Relaxed structures: P-3m1 Nd2O2S(01-11) on I-42m Zr3GeO8(101)

3 cells of Nd2O2S(01-11) on 3 of Zr3GeO8(101), with [1-101] along [1-3-1]; the film is strained by −1.4% and −2.4% in the plane and +1.6% along its normal. The learned potential PET-MAD placed the film on the substrate, for up to three pairs of terminations. DFT then relaxed up to 6 Å on each side of the interface, with the rest of the substrate held and the rest of the film rigid, and the same atoms of each slab alone.

The interface (12 Ge, 36 Nd, 132 O, 18 S and 36 Zr atoms), relaxed in r2SCAN+rVV10:
234
Lattice="7.5133 5.7962 0 -7.5133 5.7962 0 0 0 50.4" pbc="T T F"
O 1.464 1.524 6.701
O -1.04 7.32 6.701
O 3.969 7.32 6.701
O -4.061 4.842 7.034
O 0.948 4.842 7.034
O 5.957 4.842 7.034
Zr 0.291 3.009 7.364
Zr -2.214 8.805 7.364
Zr 2.795 8.805 7.364
O -1.32 4.409 8.037
O 3.689 4.409 8.037
O 1.185 10.205 8.037
Zr -5.052 6.253 8.067
Zr -0.043 6.253 8.067
Zr 4.965 6.253 8.067
O -0.934 1.756 8.531
O -3.439 7.552 8.531
O 1.57 7.552 8.531
O -3.574 2.845 8.992
O 1.434 2.845 8.992
O -1.07 8.641 8.992
Ge -2.403 4.138 9.391
Ge 2.606 4.138 9.391
Ge 0.102 9.935 9.391
O -3.531 5.363 9.948
O 1.478 5.363 9.948
O 6.487 5.363 9.948
O -5.987 6.179 9.958
O -0.978 6.179 9.958
O 4.031 6.179 9.958
Zr -0.011 1.646 10.47
Zr -2.515 7.442 10.47
Zr 2.494 7.442 10.47
O -1.388 3.606 10.722
O 3.621 3.606 10.722
O 1.116 9.402 10.722
O -4.046 3.163 11.498
O 0.963 3.163 11.498
O -1.542 8.959 11.498
Zr -4.994 5.104 11.625
Zr 0.015 5.104 11.625
Zr 5.024 5.104 11.625
O -1.521 1.228 11.777
O -4.026 7.024 11.777
O 0.983 7.024 11.777
O -6.444 6.565 12.502
O -1.435 6.565 12.502
O 3.573 6.565 12.502
Zr -2.504 2.743 12.742
Zr 2.504 2.743 12.742
Zr 0 8.539 12.742
O -0.986 4.027 13.219
O 4.023 4.027 13.219
O 1.519 9.823 13.219
O -3.573 4.875 13.312
O 1.435 4.875 13.312
O -1.069 10.671 13.312
Ge 0 0.386 13.871
Ge -2.504 6.182 13.871
Ge 2.504 6.182 13.871
O -1.069 1.692 14.43
O -3.573 7.489 14.43
O 1.435 7.489 14.43
O 1.519 2.541 14.523
O -0.985 8.337 14.523
O 4.023 8.337 14.523
Zr 0 3.825 15
Zr -2.504 9.621 15
Zr 2.504 9.621 15
O -6.444 5.799 15.24
O -1.435 5.799 15.24
O 3.573 5.799 15.24
O -4.023 5.339 15.959
O 0.986 5.339 15.959
O 5.994 5.339 15.959
Zr -5.009 7.264 16.13
Zr 0 7.264 16.13
Zr 5.009 7.264 16.13
O -1.519 3.392 16.3
O 3.49 3.392 16.3
O 0.985 9.188 16.3
O 1.069 2.933 17.019
O -1.435 8.729 17.019
O 3.573 8.729 17.019
Zr -2.504 4.907 17.259
Zr 2.504 4.907 17.259
Zr 0 10.703 17.259
O -5.994 6.191 17.736
O -0.986 6.191 17.736
O 4.023 6.191 17.736
O -1.069 1.243 17.829
O -3.573 7.039 17.829
O 1.435 7.039 17.829
Ge 0 2.55 18.388
Ge -2.504 8.346 18.388
Ge 2.504 8.346 18.388
O 1.434 9.644 18.919
O 3.955 3.839 18.967
O -1.049 3.864 18.988
O -3.477 4.738 19.119
O 1.534 4.71 19.083
O -0.956 10.572 19.061
Zr -4.978 6.028 19.478
Zr 4.97 6.023 19.505
Zr -0.065 5.996 19.569
O -1.262 7.99 19.584
O 1.079 2.093 19.721
O 3.613 7.965 19.715
O -1.531 1.759 20.492
O -3.928 7.43 20.545
O 1.03 7.449 20.534
Zr 0.012 9.37 20.581
Zr 2.561 3.601 20.707
Zr -2.481 3.712 20.732
O 3.532 5.517 20.833
O -6.34 5.449 20.879
O -1.553 5.635 20.907
O 6.233 5.107 21.528
Zr 0.022 1.138 21.557
O 1.096 4.957 21.68
Zr 2.517 6.959 21.834
O -3.757 5.08 22.016
O 1.574 2.316 22.128
O -1.023 8.298 22.13
Zr -2.696 7.064 22.195
O 4.03 8.288 22.195
O 4.065 3.445 22.294
O 1.496 9.11 22.473
O -1.229 3.541 22.555
Ge 5.259 4.579 22.926
Ge 0.037 4.731 23.109
Ge -4.754 4.339 23.269
O 4.42 6.046 23.47
O -0.422 1.195 23.592
O -0.881 6.18 23.648
O 1.68 6.773 23.599
Zr -2.303 2.085 23.812
Zr 0.184 8.089 23.786
O -3.748 7.247 23.959
Zr 1.802 1.816 24.062
O -5.799 5.481 24.105
O -1.126 9.874 24.165
O 0.784 3.723 24.352
O -3.788 3.512 24.518
O 0.901 8.836 25.613
O 1.271 1.574 26.006
Nd 0.036 11.05 25.961
S 5.369 7.29 26.43
O 1.119 5.414 26.463
Nd 0.129 3.47 26.796
Nd -4.39 3.4 26.866
S -2.159 5.277 26.997
Nd -0.041 7.201 27.033
S -2.185 9.205 26.971
Nd 3.182 5.362 27.231
Nd -4.223 7.207 27.211
O -5.523 5.212 27.599
O 2.198 3.35 27.945
O 2.153 7.411 27.952
O -0.429 3.36 29.108
O -0.522 11.157 29.078
O -0.459 7.261 29.248
Nd -1.502 1.459 29.891
Nd -1.52 5.281 29.92
Nd -1.532 9.244 29.879
S -3.697 3.406 29.987
Nd -5.945 5.299 30.035
S 3.789 5.354 30.043
S -3.722 7.21 30.025
Nd 1.642 3.367 30.224
Nd 1.658 7.292 30.259
O 0.576 1.424 30.978
O 0.593 5.3 30.999
O 0.573 9.229 30.98
O -1.99 5.333 32.216
O 5.523 7.265 32.216
O -1.99 9.197 32.216
Nd -3.077 3.433 33.004
Nd 4.437 5.365 33.004
Nd -3.076 7.297 33.004
S 2.279 3.387 33.149
S -5.234 5.319 33.149
S 2.279 7.251 33.149
Nd 0.12 1.414 33.298
Nd 0.12 5.278 33.298
Nd 0.12 9.142 33.298
O -0.965 3.378 34.089
O 6.548 5.31 34.089
O -0.965 7.242 34.089
O -3.509 3.401 35.326
O 4.004 5.333 35.326
O -3.509 7.265 35.326
Nd 2.918 3.433 36.114
Nd -4.596 5.365 36.114
Nd 2.918 7.297 36.114
S 0.76 1.455 36.26
S 0.76 5.319 36.26
S 0.76 9.183 36.26
Nd -1.399 3.346 36.408
Nd 6.114 5.278 36.408
Nd -1.399 7.21 36.408
O -2.484 5.31 37.199
O 5.029 7.242 37.199
O -2.484 9.174 37.199
O 2.495 3.393 38.491
O -5.018 5.325 38.491
O 2.495 7.257 38.491
Nd 1.399 1.46 39.273
Nd 1.399 5.324 39.273
Nd 1.399 9.188 39.273
S -0.78 3.386 39.437
S 6.734 5.318 39.437
S -0.78 7.25 39.437
Nd -2.944 5.317 39.629
Nd 4.569 7.249 39.629
Nd -2.944 9.181 39.629
O -4.029 3.389 40.453
O 3.484 5.321 40.453
O -4.029 7.253 40.453
O 0.908 1.456 41.582
O 0.908 5.32 41.582
O 0.908 9.184 41.582
Nd -0.148 3.391 42.394
Nd -0.148 7.255 42.394
Nd -0.148 11.119 42.394
S -2.282 5.32 42.823
Nd 2.978 5.321 42.831
Nd -4.535 7.253 42.831
S 5.231 7.252 42.823
S -2.282 9.184 42.823
Nd 2.978 9.185 42.831
O 1.858 3.39 43.464
O -5.655 5.322 43.464
O 1.858 7.254 43.464

The strained slab of P-3m1 Nd2O2S(01-11) alone (36 Nd, 36 O and 18 S atoms), relaxed in r2SCAN+rVV10:
90
Lattice="7.5133 5.7962 0 -7.5133 5.7962 0 0 0 30.72" pbc="T T F"
O 1.133 1.679 6.772
O 1.133 5.543 6.772
O 1.133 9.407 6.772
Nd 0.056 3.611 7.423
Nd 0.056 7.475 7.423
Nd 0.056 11.339 7.423
S -2.223 5.543 7.455
S 5.29 7.475 7.455
S -2.223 9.407 7.455
Nd -4.367 3.611 7.832
Nd 3.146 5.543 7.832
Nd -4.368 7.475 7.832
O 2.106 3.611 8.613
O -5.407 5.543 8.613
O 2.106 7.475 8.613
O -0.487 3.609 9.727
O 7.027 5.542 9.727
O -0.487 7.473 9.727
Nd -1.561 1.68 10.509
Nd -1.561 5.544 10.509
Nd -1.561 9.408 10.509
S -3.74 3.611 10.704
S 3.774 5.543 10.704
S -3.74 7.475 10.704
Nd 1.589 3.606 10.874
Nd -5.924 5.538 10.874
Nd 1.589 7.47 10.874
O 0.517 1.671 11.634
O 0.517 5.535 11.634
O 0.517 9.4 11.634
O -2.029 1.692 12.87
O -2.029 5.556 12.87
O -2.029 9.42 12.87
Nd -3.116 3.656 13.658
Nd 4.398 5.588 13.658
Nd -3.116 7.52 13.658
S 2.24 3.61 13.804
S -5.273 5.542 13.804
S 2.24 7.474 13.804
Nd 0.081 1.637 13.952
Nd 0.081 5.501 13.952
Nd 0.081 9.365 13.952
O -1.004 3.6 14.743
O 6.509 5.532 14.743
O -1.004 7.465 14.743
O -3.548 3.624 15.98
O 3.965 5.556 15.98
O -3.548 7.488 15.98
Nd 2.879 3.656 16.768
Nd -4.635 5.588 16.768
Nd 2.879 7.52 16.768
S 0.721 1.677 16.914
S 0.721 5.542 16.914
S 0.721 9.406 16.914
Nd -1.438 3.569 17.062
Nd 6.075 5.501 17.062
Nd -1.438 7.433 17.062
O -2.523 5.532 17.853
O 4.99 7.465 17.853
O -2.523 9.397 17.853
O 2.456 3.616 19.145
O -5.057 5.548 19.145
O 2.456 7.48 19.145
Nd 1.36 1.683 19.927
Nd 1.36 5.547 19.927
Nd 1.359 9.411 19.927
S -0.819 3.609 20.091
S 6.694 5.541 20.091
S -0.819 7.473 20.091
Nd 4.53 3.608 20.283
Nd -2.983 5.54 20.283
Nd 4.53 7.472 20.283
O -4.068 3.611 21.108
O 3.445 5.543 21.108
O -4.068 7.476 21.108
O 0.869 1.679 22.237
O 0.869 5.543 22.237
O 0.869 9.407 22.237
Nd -0.187 3.614 23.049
Nd -0.187 7.478 23.049
Nd -0.187 11.342 23.049
Nd -4.574 3.612 23.486
S -2.321 5.543 23.478
Nd 2.939 5.544 23.486
Nd -4.574 7.476 23.486
S 5.192 7.475 23.478
S -2.321 9.407 23.478
O 1.819 3.613 24.119
O -5.694 5.545 24.119
O 1.819 7.477 24.119

The interface (12 Ge, 36 Nd, 132 O, 18 S and 36 Zr atoms), relaxed in r2SCAN+rVV10:
234
Lattice="7.5133 5.7962 0 -7.5133 5.7962 0 0 0 50.4" pbc="T T F"
O -1.5 4.927 6.777
O 3.509 4.927 6.777
O 1.005 10.723 6.777
O -0.959 1.69 7.334
O -3.464 7.486 7.334
O 1.545 7.486 7.334
Zr -5.177 6.453 7.364
Zr -0.169 6.453 7.364
Zr 4.84 6.453 7.364
O -3.405 2.637 7.548
O 1.604 2.637 7.548
O -0.9 8.433 7.548
Ge -2.491 4.108 7.98
Ge 2.518 4.108 7.98
Ge 0.013 9.904 7.98
O -3.854 5.179 8.495
O 1.154 5.179 8.495
O 6.163 5.179 8.495
Zr -0.112 1.923 9.114
O -6.137 6.301 9.051
O -1.129 6.301 9.051
O 3.88 6.301 9.051
Zr -2.617 7.719 9.114
Zr 2.392 7.719 9.114
O -1.425 3.72 9.385
O 3.584 3.72 9.385
O 1.079 9.516 9.385
O -4.02 3.226 10.274
O 0.989 3.226 10.274
O -1.515 9.022 10.274
O -1.448 1.243 10.518
Zr -5.019 5.121 10.496
Zr -0.01 5.121 10.496
Zr 4.998 5.121 10.496
O -3.952 7.04 10.518
O 1.056 7.04 10.518
O -6.288 6.58 11.505
O -1.28 6.58 11.505
O 3.729 6.58 11.505
Zr -2.538 2.7 11.583
Zr 2.47 2.7 11.583
Zr -0.034 8.496 11.583
O -0.986 4.027 12.06
O 4.023 4.027 12.06
O 1.519 9.823 12.06
O -3.573 4.875 12.152
O 1.435 4.875 12.152
O -1.069 10.671 12.152
Ge 0 0.386 12.712
Ge -2.504 6.182 12.712
Ge 2.504 6.182 12.712
O -1.069 1.692 13.271
O -3.573 7.489 13.271
O 1.435 7.489 13.271
O 1.519 2.541 13.363
O -0.985 8.337 13.363
O 4.023 8.337 13.363
Zr 0 3.825 13.841
Zr -2.504 9.621 13.841
Zr 2.504 9.621 13.841
O -6.444 5.799 14.081
O -1.435 5.799 14.081
O 3.573 5.799 14.081
O -4.023 5.339 14.8
O 0.986 5.339 14.8
O 5.994 5.339 14.8
Zr -5.009 7.264 14.97
Zr 0 7.264 14.97
Zr 5.009 7.264 14.97
O -1.519 3.392 15.141
O 3.49 3.392 15.141
O 0.985 9.188 15.141
O 1.069 2.933 15.86
O -1.435 8.729 15.86
O 3.573 8.729 15.86
Zr -2.504 4.907 16.099
Zr 2.504 4.907 16.099
Zr 0 10.703 16.099
O -5.994 6.191 16.577
O -0.986 6.191 16.577
O 4.023 6.191 16.577
O -1.069 1.243 16.67
O -3.573 7.039 16.67
O 1.435 7.039 16.67
Ge 0 2.55 17.229
Ge -2.504 8.346 17.229
Ge 2.504 8.346 17.229
O -1.069 3.857 17.788
O 3.94 3.857 17.788
O 1.435 9.653 17.788
O -3.49 4.705 17.88
O 1.519 4.705 17.88
O -0.986 10.501 17.88
Zr -5.009 5.989 18.358
Zr 0 5.989 18.358
Zr 5.009 5.989 18.358
O 1.069 2.167 18.598
O -1.435 7.963 18.598
O 3.573 7.963 18.598
O -1.516 1.737 19.349
O -4.029 7.481 19.269
O 0.998 7.479 19.359
Zr -2.509 3.632 19.499
Zr 2.505 3.621 19.475
Zr 0.036 9.42 19.467
O -1.52 5.559 19.641
O 3.45 5.584 19.567
O -6.521 5.555 19.665
O 6.138 5.154 20.341
O -3.942 5.083 20.35
O 1.132 5.113 20.463
Zr -2.526 7.105 20.579
Zr -0.042 1.256 20.662
Zr 2.528 7.044 20.706
O 4.051 3.326 20.951
O 1.505 2.522 21.117
O -0.994 8.403 21.088
O 4.063 8.3 21.18
O 1.456 9.149 21.217
O -1.086 3.486 21.32
Ge 5.095 4.55 21.609
Ge -4.979 4.661 21.718
Ge 0.078 4.725 21.824
O 3.855 5.716 22.043
O -6.137 5.909 22.25
O -0.992 6.078 22.251
O -3.627 6.944 22.36
O -0.895 1.236 22.579
O 1.632 6.915 22.712
Zr -0.032 8.216 22.918
Zr 2.231 2.279 23.014
Zr -2.443 2.686 23.04
O -3.866 4.354 23.028
O -1.366 10.127 22.995
O 1.166 4.239 23.147
Zr 2.885 5.55 23.797
Zr -2.519 5.982 23.803
O 3.525 3.522 23.904
Zr 0.041 11.386 23.879
O 0.907 9.587 24.108
O 4.322 7.069 24.229
O -1.448 7.709 24.21
O -1.752 4.186 24.27
O 1.225 1.369 24.556
O -3.613 6.593 25.473
O 3.15 5.235 25.786
Nd -2.838 8.802 25.973
O -3.975 3.086 26.215
S -0.732 10.873 26.427
Nd 4.522 6.962 26.69
Nd -2.767 4.846 26.844
S -0.631 6.897 26.898
Nd -5.932 6.959 26.892
S -0.63 2.971 26.989
Nd 1.488 8.904 27.009
Nd 1.389 4.964 27.237
O 2.759 2.987 27.524
O -4.952 5.093 27.804
O 2.49 6.918 27.886
O 5.119 6.891 29.034
O -2.295 8.886 28.989
O -2.357 4.978 29.109
Nd -1.301 3.016 29.836
Nd 6.207 4.992 29.803
Nd -1.285 6.962 29.787
S 0.905 1.142 29.902
S 0.899 8.889 29.924
Nd 3.15 3.037 30.001
S 0.918 4.944 30.002
Nd -4.464 5.008 30.135
Nd 3.055 6.92 30.147
O -3.405 3.048 30.92
O 4.131 4.96 30.902
O -3.381 6.944 30.892
O -0.819 3.075 32.132
O -0.818 6.939 32.132
O -0.819 10.804 32.132
Nd 0.268 1.175 32.92
Nd 0.268 5.039 32.92
Nd 0.268 8.903 32.92
S 2.425 3.061 33.066
S -5.088 4.993 33.066
S 2.425 6.925 33.066
Nd -2.929 3.02 33.214
Nd 4.584 4.952 33.214
Nd -2.929 6.884 33.214
O -1.844 4.984 34.005
O 5.669 6.916 34.005
O -1.844 8.848 34.005
O 0.701 1.143 35.242
O 0.701 5.007 35.242
O 0.701 8.872 35.242
Nd 1.787 3.107 36.031
Nd -5.727 5.039 36.031
Nd 1.787 6.971 36.031
S -3.569 3.061 36.176
S 3.944 4.993 36.176
S -3.569 6.925 36.176
Nd -1.41 1.088 36.324
Nd -1.41 4.952 36.324
Nd -1.41 8.816 36.324
O -0.325 3.052 37.115
O -0.325 6.916 37.115
O -0.325 10.78 37.115
O 2.209 3.067 38.407
O -5.304 4.999 38.407
O 2.209 6.931 38.407
Nd 3.306 4.998 39.189
Nd -4.207 6.931 39.189
Nd 3.306 8.863 39.189
S -2.029 4.992 39.353
S 5.484 6.924 39.353
S -2.029 8.856 39.353
Nd 0.135 3.059 39.545
Nd 0.135 6.923 39.545
Nd 0.135 10.787 39.545
O 1.221 1.131 40.37
O 1.221 4.995 40.37
O 1.221 8.859 40.37
O -3.717 3.062 41.499
O 3.797 4.995 41.499
O -3.717 6.926 41.499
Nd -2.661 4.997 42.31
Nd 4.852 6.929 42.31
Nd -2.661 8.861 42.31
S -0.527 3.062 42.74
Nd 1.727 4.995 42.748
Nd -5.787 6.927 42.748
S -0.527 6.926 42.74
Nd 1.727 8.859 42.748
S -0.527 10.79 42.74
O 2.846 3.064 43.381
O -4.667 4.996 43.381
O 2.846 6.928 43.381

The interface (12 Ge, 36 Nd, 132 O, 18 S and 36 Zr atoms), relaxed in r2SCAN+rVV10:
234
Lattice="7.5133 5.7962 0 -7.5133 5.7962 0 0 0 50.4" pbc="T T F"
O 1.061 2.664 6.799
O -1.444 8.46 6.799
O 3.565 8.46 6.799
Ge -2.949 3.693 7.737
Ge 2.06 3.693 7.737
Ge -0.445 9.489 7.737
O -3.428 5.371 7.922
O 1.581 5.371 7.922
O 6.59 5.371 7.922
O -5.923 6.124 8.005
O -0.914 6.124 8.005
O 4.095 6.124 8.005
Zr 0.092 1.469 8.339
Zr -2.413 7.265 8.339
Zr 2.596 7.265 8.339
O -1.339 3.428 8.359
O 3.669 3.428 8.359
O 1.165 9.224 8.359
O -3.894 3.191 9.308
O 1.115 3.191 9.308
O -1.39 8.987 9.308
Zr -5.028 5.171 9.468
Zr -0.019 5.171 9.468
Zr 4.989 5.171 9.468
O -1.487 1.213 9.765
O -3.991 7.009 9.765
O 1.017 7.009 9.765
O -6.466 6.597 10.441
O -1.457 6.597 10.441
O 3.552 6.597 10.441
Zr -2.447 2.693 10.738
Zr 2.562 2.693 10.738
Zr 0.057 8.489 10.738
O -0.946 4.005 11.083
O 4.063 4.005 11.083
O 1.558 9.801 11.083
O -3.559 4.852 11.283
O 1.45 4.852 11.283
O -1.055 10.649 11.283
Ge -0.013 0.372 11.802
Ge -2.518 6.168 11.802
Ge 2.491 6.168 11.802
O -1.069 1.692 12.366
O -3.573 7.489 12.366
O 1.435 7.489 12.366
O 1.519 2.541 12.459
O -0.985 8.337 12.459
O 4.023 8.337 12.459
Zr 0 3.825 12.936
Zr -2.504 9.621 12.936
Zr 2.504 9.621 12.936
O -6.444 5.799 13.176
O -1.435 5.799 13.176
O 3.573 5.799 13.176
O -4.023 5.339 13.895
O 0.986 5.339 13.895
O 5.994 5.339 13.895
Zr -5.009 7.264 14.066
Zr 0 7.264 14.066
Zr 5.009 7.264 14.066
O -1.519 3.392 14.236
O 3.49 3.392 14.236
O 0.985 9.188 14.236
O 1.069 2.933 14.955
O -1.435 8.729 14.955
O 3.573 8.729 14.955
Zr -2.504 4.907 15.195
Zr 2.504 4.907 15.195
Zr 0 10.703 15.195
O -5.994 6.191 15.672
O -0.986 6.191 15.672
O 4.023 6.191 15.672
O -1.069 1.243 15.765
O -3.573 7.039 15.765
O 1.435 7.039 15.765
Ge 0 2.55 16.324
Ge -2.504 8.346 16.324
Ge 2.504 8.346 16.324
O -1.069 3.857 16.883
O 3.94 3.857 16.883
O 1.435 9.653 16.883
O -3.49 4.705 16.976
O 1.519 4.705 16.976
O -0.986 10.501 16.976
Zr -5.009 5.989 17.454
Zr 0 5.989 17.454
Zr 5.009 5.989 17.454
O 1.069 2.167 17.693
O -1.435 7.963 17.693
O 3.573 7.963 17.693
O -1.519 1.707 18.412
O -4.023 7.503 18.412
O 0.986 7.504 18.412
Zr -2.504 3.632 18.583
Zr 2.504 3.632 18.583
Zr 0 9.428 18.583
O -6.528 5.556 18.753
O -1.519 5.556 18.753
O 3.49 5.556 18.753
O 1.025 5.055 19.375
O -3.926 5.136 19.54
O 6.082 5.125 19.514
Zr -0.034 1.242 19.744
Zr 2.546 7.083 19.694
Zr -2.484 7.082 19.813
O 1.464 2.57 20.113
O 4.079 8.345 20.233
O -0.965 8.367 20.228
O 3.957 3.327 20.267
O -1.07 3.446 20.31
O 1.44 9.265 20.423
Ge -0.078 4.901 20.742
Ge 4.974 4.674 20.829
Ge -5.037 4.829 20.882
O 3.731 5.861 21.205
O -1.371 5.934 21.314
O 1.218 6.762 21.257
O -6.123 6.134 21.376
O -1.009 1.183 21.651
O -3.602 6.945 21.754
Zr 2.362 2.412 21.874
Zr -2.321 2.697 21.99
O 0.932 4.257 22.103
Zr 0.055 8.421 22.134
O -3.93 4.315 22.217
O -1.47 10.172 22.219
Zr 2.336 5.926 22.814
O 3.398 3.88 22.913
O 3.823 7.543 23.096
O -1.518 4.254 23.315
O -1.425 7.704 23.264
O 0.976 10.041 23.271
Zr -2.715 5.972 23.359
Zr 7.252 5.986 23.414
O 1.345 1.924 23.584
O 1.315 7.56 23.567
Zr 2.703 9.031 23.979
Zr 0.233 3.579 24.13
Zr -2.644 9.222 24.164
O -1.097 1.908 24.299
O 1.57 5.103 24.468
O 6.146 4.89 24.723
O -3.874 4.885 24.778
O -3.08 7.318 25.006
O 3.275 8.086 25.735
O 3.814 4.099 25.806
Nd 2.396 6.048 26.587
Nd -1.974 2.148 26.675
S 0.167 4.042 26.696
S 0.439 0.42 26.753
Nd 2.665 2.212 26.786
S 0.281 8.036 26.831
Nd -5.045 4.247 26.993
Nd -1.679 10.125 27.15
Nd -2.003 6.165 27.156
O -2.854 3.914 27.747
O 4.516 6.172 27.681
O -4.139 6.139 27.852
O -2.777 8.292 27.87
O 1.999 6.08 28.918
O 2.021 2.421 29.031
O 1.968 9.909 29.189
Nd -6.473 6.192 29.791
Nd 0.933 8.004 29.833
S -1.199 2.247 29.931
Nd 0.937 4.215 29.853
S -1.244 6.114 29.938
S -1.187 10.052 29.993
Nd -3.385 4.185 30.09
Nd 4.113 6.142 30.067
Nd -3.4 8.073 30.098
O 3.06 4.235 30.913
O -4.438 6.143 30.927
O 3.059 8.01 30.895
O 0.502 4.216 32.137
O -7.012 6.148 32.137
O 0.502 8.08 32.137
Nd -0.585 2.316 32.925
Nd -0.585 6.18 32.925
Nd -0.585 10.044 32.925
S -2.742 4.202 33.071
S 4.771 6.134 33.071
S -2.742 8.066 33.071
Nd 2.612 4.161 33.219
Nd -4.901 6.093 33.219
Nd 2.612 8.025 33.219
O 1.527 2.26 34.01
O 1.527 6.125 34.01
O 1.527 9.989 34.01
O -1.017 2.284 35.247
O -1.017 6.148 35.247
O -1.017 10.012 35.247
Nd -2.103 4.248 36.036
Nd 5.41 6.18 36.036
Nd -2.103 8.112 36.036
S 3.252 4.202 36.181
S -4.261 6.134 36.181
S 3.252 8.066 36.181
Nd 1.093 2.229 36.329
Nd 1.093 6.093 36.329
Nd 1.093 9.957 36.329
O 0.008 0.328 37.12
O 0.008 4.192 37.12
O 0.008 8.057 37.12
O -2.526 4.208 38.412
O 4.987 6.14 38.412
O -2.526 8.072 38.412
Nd 3.891 4.207 39.194
Nd -3.623 6.139 39.194
Nd 3.891 8.071 39.194
S 1.712 2.269 39.358
S 1.712 6.133 39.358
S 1.712 9.997 39.358
Nd -0.452 4.2 39.55
Nd 7.061 6.132 39.55
Nd -0.452 8.064 39.55
O -1.537 2.271 40.375
O -1.537 6.136 40.375
O -1.537 10 40.375
O 3.4 4.203 41.504
O -4.113 6.135 41.504
O 3.4 8.067 41.504
Nd 2.344 2.274 42.315
Nd -5.169 4.206 42.315
Nd 2.344 6.138 42.315
S 0.21 0.339 42.745
S 0.21 4.203 42.745
S 0.21 8.067 42.745
Nd -2.043 2.272 42.753
Nd -2.043 6.136 42.753
Nd -2.043 10 42.753
O -3.163 4.205 43.386
O 4.35 6.137 43.386
O -3.163 8.069 43.386
